Relaxed point defects in BaSr2Ti2O7 (I4/mmm)

Each is one defect in a periodic cell, named by the atoms that it adds and removes. Nearby atoms may have rearranged, and its site needn't be the most stable one. Unless it was free, the lattice is the bulk crystal's, which may come from another functional.

One O vacancy (Ba20O139Sr40Ti40, charge +2), relaxed in r2SCAN:
239
Lattice="-9.8611 -5.9166 -10.2633 -9.8611 5.9166 10.2633 0 15.7777 0" pbc="T T T"
O -9.861 -4.006 -8.26
O -9.861 7.954 -8.261
O -11.767 9.862 -8.263
O -7.956 9.862 -8.263
O -11.829 -1.975 -8.211
Ti -9.86 -1.97 -8.208
O -7.891 -1.975 -8.211
O -9.86 -0.013 -8.202
O -11.829 1.972 -8.209
Ti -9.86 1.969 -8.201
O -7.892 1.972 -8.209
O -9.86 3.959 -8.202
O -11.829 5.921 -8.213
Ti -9.86 5.909 -8.209
O -7.892 5.922 -8.213
Ti -9.86 9.859 -7.915
Sr -11.84 0.005 -6.467
Sr -7.88 0.005 -6.467
Sr -11.839 3.939 -6.469
Sr -7.881 3.939 -6.469
Sr -11.887 11.886 -6.45
Sr -11.886 7.835 -6.45
Sr -7.834 7.835 -6.45
Sr -7.833 11.885 -6.45
O -9.86 -2.034 -6.284
O -9.86 1.973 -6.274
O -9.86 5.98 -6.285
O -9.86 9.861 -6.131
O -15.842 -0.002 -3.979
O -11.84 -0.008 -3.992
O -7.881 -0.007 -3.992
O -3.88 -0.002 -3.979
O -15.786 3.934 -3.995
O -11.835 3.943 -3.995
O -7.886 3.943 -3.995
O -3.934 3.935 -3.995
O -15.78 7.891 -3.993
O -11.843 7.881 -3.985
O -7.878 7.882 -3.985
O -3.941 7.89 -3.993
O -15.783 11.839 -3.996
O -11.843 11.843 -3.982
O -7.878 11.843 -3.982
O -3.938 11.839 -3.996
Sr -13.801 -1.976 -3.79
Sr -9.86 -1.984 -3.797
Sr -5.92 -1.975 -3.79
Sr -13.799 1.976 -3.797
Sr -9.86 1.973 -3.8
Sr -5.922 1.976 -3.797
Sr -13.803 5.916 -3.794
Sr -9.86 5.927 -3.8
Sr -5.918 5.916 -3.794
Sr -13.79 9.857 -3.798
Sr -5.931 9.857 -3.799
Sr -9.86 9.858 -3.716
Ti -15.769 -0.001 -2.054
O -13.825 -0.001 -2.063
Ti -11.826 -0.002 -2.062
O -9.861 -0.003 -2.058
Ti -7.894 -0.002 -2.062
O -5.896 -0.001 -2.063
Ti -3.95 -0.001 -2.054
O -15.784 1.968 -2.05
O -11.836 1.968 -2.057
O -7.885 1.968 -2.057
O -3.937 1.968 -2.05
O -13.809 3.941 -2.058
Ti -11.828 3.944 -2.063
O -9.861 3.941 -2.059
Ti -7.893 3.944 -2.063
O -5.911 3.942 -2.058
Ti -15.768 3.95 -2.059
Ti -3.953 3.951 -2.059
O -15.779 5.913 -2.055
O -11.835 5.913 -2.051
O -7.886 5.913 -2.051
O -3.942 5.913 -2.055
Ti -15.774 7.889 -2.059
O -13.809 7.887 -2.052
Ti -11.837 7.883 -2.052
Ti -7.884 7.883 -2.052
O -5.912 7.887 -2.052
Ti -3.947 7.889 -2.059
O -15.778 9.862 -2.054
O -3.943 9.862 -2.054
Ti -15.767 11.823 -2.06
O -13.811 11.834 -2.05
Ti -3.953 11.823 -2.06
O -9.861 7.884 -2.048
O -11.836 9.862 -2.046
O -7.885 9.862 -2.046
Ti -11.834 11.837 -2.048
O -9.861 11.838 -2.046
Ti -7.886 11.837 -2.048
O -5.91 11.834 -2.05
O -15.784 13.807 -2.049
O -11.838 13.808 -2.046
O -7.883 13.808 -2.046
O -3.937 13.806 -2.049
O -15.797 -0.001 0
O -11.842 -0.001 0
O -7.879 -0.001 0
O -3.924 -0.001 -0.001
Ba -17.714 2.009 0
Ba -13.802 1.97 -0.005
Ba -9.86 1.969 -0.003
Ba -5.919 1.97 -0.004
Ba -2.007 2.01 0
O -15.788 3.935 -0.001
O -11.836 3.94 -0.005
O -7.884 3.94 -0.005
O -3.933 3.935 -0.001
O 0.001 3.925 0
Ba -17.749 5.92 -0.001
Ba -13.805 5.916 0
Ba -9.86 5.915 -0.008
Ba -5.916 5.916 0
Ba -1.971 5.92 -0.001
O -15.781 7.888 0
O -11.838 7.889 0
O -7.883 7.889 0
O -3.94 7.888 0
O 0.001 7.889 -0.001
Ba -17.749 9.856 0
Ba -13.805 9.861 -0.001
Ba -9.86 9.862 0.007
Ba -5.916 9.86 -0.001
Ba -1.972 9.856 0
O -15.788 11.842 0
O -11.837 11.837 0.004
O -7.884 11.837 0.004
O -3.933 11.842 0
O 0.001 11.851 0
Ba -17.714 13.767 -0.001
Ba -13.802 13.806 0.004
Ba -9.86 13.807 0.003
Ba -5.918 13.807 0.004
Ba -2.007 13.767 -0.001
O -15.784 1.97 2.049
O -11.838 1.969 2.046
O -7.883 1.969 2.046
O -3.937 1.97 2.049
O -13.811 3.943 2.049
Ti -11.834 3.94 2.047
O -9.86 3.938 2.046
Ti -7.886 3.94 2.047
O -5.91 3.943 2.049
O -11.836 5.915 2.045
O -7.885 5.915 2.045
O -9.86 7.893 2.047
O -15.785 13.809 2.049
O -3.936 13.808 2.049
Ti -15.767 3.953 2.059
Ti -3.953 3.954 2.059
O -15.778 5.915 2.054
O -3.943 5.915 2.054
Ti -15.774 7.888 2.058
O -13.809 7.89 2.051
Ti -11.837 7.894 2.051
Ti -7.884 7.894 2.052
O -5.912 7.89 2.051
Ti -3.947 7.888 2.058
O -15.779 9.863 2.055
O -11.835 9.864 2.05
O -7.886 9.864 2.05
O -3.941 9.863 2.055
Ti -15.767 11.826 2.058
O -13.809 11.835 2.057
Ti -11.828 11.833 2.062
O -9.86 11.835 2.059
Ti -7.892 11.833 2.063
O -5.911 11.835 2.057
Ti -3.953 11.826 2.058
O -11.836 13.809 2.056
O -7.885 13.809 2.056
Ti -15.769 15.778 2.053
O -13.825 15.778 2.063
Ti -11.825 15.779 2.061
O -9.861 15.779 2.057
Ti -7.893 15.778 2.061
O -5.896 15.778 2.063
Ti -3.949 15.778 2.053
Sr -9.86 5.918 3.715
Sr -13.79 5.919 3.798
Sr -5.931 5.919 3.798
Sr -13.803 9.861 3.793
Sr -9.86 9.85 3.799
Sr -5.917 9.861 3.793
Sr -13.799 13.8 3.796
Sr -9.86 13.804 3.799
Sr -5.921 13.801 3.796
Sr -13.8 17.752 3.789
Sr -9.86 17.761 3.796
Sr -5.92 17.752 3.789
O -15.783 3.938 3.995
O -11.843 3.934 3.981
O -7.878 3.934 3.981
O -3.938 3.938 3.995
O -15.78 7.886 3.992
O -11.843 7.895 3.984
O -7.878 7.895 3.984
O -3.94 7.886 3.992
O -15.787 11.842 3.994
O -11.835 11.834 3.994
O -7.886 11.834 3.994
O -3.934 11.842 3.994
O -15.842 15.779 3.978
O -11.84 15.784 3.991
O -7.881 15.784 3.991
O -3.88 15.779 3.978
O -9.86 5.915 6.13
O -9.861 9.798 6.284
O -9.86 13.804 6.273
O -9.861 17.812 6.283
Sr -11.887 3.891 6.449
Sr -7.833 3.891 6.449
Sr -11.887 7.941 6.449
Sr -7.834 7.941 6.449
Sr -11.839 11.837 6.468
Sr -7.881 11.837 6.468
Sr -11.841 15.771 6.467
Sr -7.88 15.771 6.467
Ti -9.86 5.917 7.914
O -11.829 9.855 8.212
Ti -9.86 9.865 8.208
O -7.892 9.855 8.212
O -9.86 11.818 8.201
O -11.829 13.804 8.208
Ti -9.86 13.805 8.2
O -7.892 13.804 8.208
O -9.86 15.79 8.201
Ti -9.86 17.745 8.207
O -11.829 17.752 8.211
O -7.891 17.752 8.211
O -11.766 5.916 8.262
O -7.956 5.916 8.263
O -9.861 7.825 8.259
O -9.861 19.784 8.26

One Sr vacancy (Ba20O140Sr39Ti40, charge -2), relaxed in r2SCAN:
239
Lattice="-9.8611 -5.9166 -10.2633 -9.8611 5.9166 10.2633 0 15.7777 0" pbc="T T T"
O -9.861 -3.935 -8.251
O -11.833 -1.972 -8.207
Ti -9.862 -1.977 -8.216
O -7.889 -1.972 -8.207
O -9.861 0 -8.208
O -11.83 1.975 -8.212
Ti -9.862 1.977 -8.209
O -7.893 1.975 -8.212
O -9.861 3.95 -8.207
O -11.832 5.923 -8.204
Ti -9.862 5.927 -8.214
O -7.891 5.923 -8.204
O -9.861 7.885 -8.249
Ti -9.861 9.863 -8.198
Sr -11.839 0.006 -6.476
Sr -7.884 0.006 -6.476
Sr -11.839 3.947 -6.475
Sr -7.884 3.947 -6.475
Sr -11.797 7.927 -6.446
Sr -7.925 7.927 -6.446
O -9.86 9.865 -6.371
Sr -11.796 11.797 -6.446
Sr -7.927 11.797 -6.446
O -9.861 -1.993 -6.274
O -9.862 1.975 -6.269
O -9.861 5.943 -6.271
O -15.771 0.01 -4.006
O -11.825 0.005 -4.005
O -7.898 0.005 -4.005
O -3.952 0.01 -4.006
O -15.781 3.94 -4.001
O -11.83 3.942 -4.003
O -7.894 3.942 -4.003
O -3.943 3.939 -4
O -11.974 7.748 -4.003
O -7.75 7.747 -4.003
O -15.778 7.898 -4.004
O -3.945 7.898 -4.004
O -15.775 11.825 -4.005
O -3.948 11.825 -4.005
O -11.976 11.975 -4.004
O -7.748 11.975 -4.005
Sr -13.81 -1.965 -3.801
Sr -9.862 -1.959 -3.813
Sr -5.913 -1.965 -3.802
Sr -13.799 1.975 -3.799
Sr -9.862 1.974 -3.792
Sr -5.925 1.974 -3.799
Sr -13.809 5.911 -3.801
Sr -9.862 5.907 -3.811
Sr -5.914 5.911 -3.801
Sr -13.817 9.862 -3.816
Sr -5.906 9.862 -3.816
Ti -11.792 7.929 -2.174
Ti -7.932 7.929 -2.175
Ti -11.792 11.792 -2.176
Ti -7.933 11.792 -2.176
Ti -15.779 0.001 -2.071
O -13.807 0.005 -2.065
Ti -11.834 -0.014 -2.066
O -9.862 0.004 -2.06
Ti -7.89 -0.014 -2.066
O -5.916 0.005 -2.064
Ti -3.945 0.001 -2.071
O -15.781 1.973 -2.058
O -11.836 1.973 -2.057
O -7.888 1.973 -2.057
O -3.943 1.973 -2.058
Ti -15.779 3.945 -2.065
O -13.81 3.941 -2.062
O -9.862 3.941 -2.061
O -5.914 3.941 -2.062
Ti -3.945 3.945 -2.065
Ti -11.832 3.96 -2.065
Ti -7.891 3.96 -2.065
O -15.783 5.916 -2.062
O -3.941 5.915 -2.062
O -9.862 7.834 -2.075
Ti -15.754 7.89 -2.067
Ti -3.97 7.89 -2.067
O -15.783 9.862 -2.059
O -11.892 9.861 -2.077
O -7.833 9.86 -2.078
O -3.941 9.862 -2.06
Ti -15.754 11.833 -2.064
Ti -3.97 11.833 -2.065
O -9.862 11.889 -2.079
O -15.783 13.809 -2.066
O -3.941 13.809 -2.066
O -11.835 5.903 -2.039
O -7.888 5.903 -2.039
O -13.82 7.888 -2.042
O -5.903 7.888 -2.042
O -13.819 11.835 -2.041
O -5.904 11.834 -2.043
O -11.835 13.819 -2.04
O -7.888 13.819 -2.04
Ba -9.862 9.862 -0.087
O -15.77 -0.001 -0.01
O -11.835 0.008 0.005
O -7.888 0.008 0.005
O -3.952 -0.001 -0.009
Ba -17.75 1.975 -0.009
Ba -13.803 1.974 -0.007
Ba -9.862 1.972 -0.009
Ba -5.92 1.974 -0.007
Ba -1.973 1.975 -0.009
O -15.78 3.947 -0.011
O -11.832 3.938 0.003
O -7.891 3.938 0.003
O -3.943 3.946 -0.01
Ba -17.748 5.922 -0.008
Ba -13.793 5.929 -0.017
Ba -9.862 5.927 -0.02
Ba -5.93 5.929 -0.018
Ba -1.975 5.922 -0.008
O -15.785 7.891 0
O -11.827 7.899 0.03
O -7.897 7.899 0.031
O -3.938 7.891 0
O -0.001 7.891 0.001
Ba -17.749 9.863 -0.01
Ba -13.796 9.864 -0.019
Ba -5.927 9.864 -0.02
Ba -1.975 9.864 -0.01
O -15.788 11.837 -0.004
O -11.824 11.826 0.03
O -7.899 11.825 0.029
O -3.935 11.837 -0.004
Ba -17.748 13.802 -0.012
Ba -13.791 13.793 -0.018
Ba -9.862 13.796 -0.02
Ba -5.932 13.792 -0.018
Ba -1.975 13.801 -0.012
O -13.807 3.946 2.044
O -5.916 3.946 2.044
O -15.78 5.92 2.043
O -11.834 5.913 2.046
O -7.889 5.913 2.046
O -3.943 5.92 2.043
Ti -15.771 7.894 2.049
O -13.813 7.893 2.049
Ti -11.824 7.897 2.011
O -9.861 7.895 2.05
Ti -7.898 7.897 2.011
O -5.91 7.893 2.049
Ti -3.952 7.894 2.049
O -15.781 9.862 2.045
O -3.942 9.862 2.045
O -13.811 11.836 2.043
Ti -11.827 11.825 2.01
Ti -7.896 11.825 2.01
O -5.911 11.836 2.042
O -11.833 13.812 2.046
O -7.89 13.812 2.046
O -17.744 15.779 2.012
Ti -15.783 15.776 2.048
Ti -3.94 15.776 2.049
O -1.978 15.779 2.013
O -15.783 1.975 2.054
O -11.835 1.973 2.052
O -7.888 1.973 2.052
O -3.94 1.975 2.054
Ti -15.779 3.946 2.064
Ti -11.833 3.949 2.051
O -9.861 3.945 2.055
Ti -7.89 3.949 2.051
Ti -3.944 3.946 2.064
O -11.832 9.863 2.05
O -7.891 9.863 2.05
Ti -15.777 11.839 2.062
O -9.861 11.831 2.053
Ti -3.946 11.839 2.062
O -15.782 13.808 2.056
O -3.94 13.808 2.057
O -13.811 15.779 2.056
Ti -11.833 15.774 2.051
O -9.861 15.78 2.054
Ti -7.89 15.774 2.051
O -5.912 15.778 2.056
Sr -13.794 5.931 3.783
Sr -9.861 5.941 3.785
Sr -5.929 5.932 3.783
Sr -13.784 9.866 3.785
Sr -9.862 9.864 3.778
Sr -5.939 9.865 3.785
Sr -13.791 13.791 3.784
Sr -9.861 13.787 3.784
Sr -5.932 13.791 3.784
Sr -9.861 17.748 3.787
Sr -13.803 17.754 3.787
Sr -5.92 17.754 3.787
O -11.842 3.942 3.991
O -7.881 3.941 3.991
O -15.766 3.962 3.987
O -3.957 3.963 3.987
O -15.787 7.891 3.991
O -11.84 7.887 3.987
O -7.884 7.887 3.987
O -3.936 7.891 3.991
O -15.768 11.82 3.989
O -11.842 11.842 3.99
O -7.881 11.842 3.989
O -3.955 11.82 3.989
O -15.806 15.784 3.989
O -11.84 15.782 3.992
O -7.883 15.782 3.992
O -3.917 15.784 3.989
O -9.862 5.917 6.248
O -9.861 9.879 6.256
O -9.862 13.803 6.259
O -9.861 17.741 6.254
Sr -11.832 7.887 6.449
Sr -7.892 7.887 6.449
Sr -11.831 3.945 6.46
Sr -7.893 3.945 6.46
Sr -11.836 11.84 6.455
Sr -7.887 11.84 6.456
Sr -11.837 15.779 6.465
Sr -7.887 15.779 6.465
O -11.84 5.919 8.188
Ti -9.862 5.918 8.209
O -7.883 5.919 8.188
O -9.862 7.898 8.187
O -11.832 9.862 8.2
Ti -9.862 9.862 8.186
O -7.891 9.862 8.2
O -9.862 11.835 8.203
O -11.831 13.805 8.202
Ti -9.862 13.806 8.192
O -7.893 13.806 8.202
O -9.862 15.776 8.202
Ti -9.862 17.749 8.189
O -11.83 17.75 8.198
O -7.893 17.75 8.198
O -9.862 19.718 8.188
O -9.862 5.919 10.186
O -9.862 9.87 10.256
O -9.861 17.745 10.257
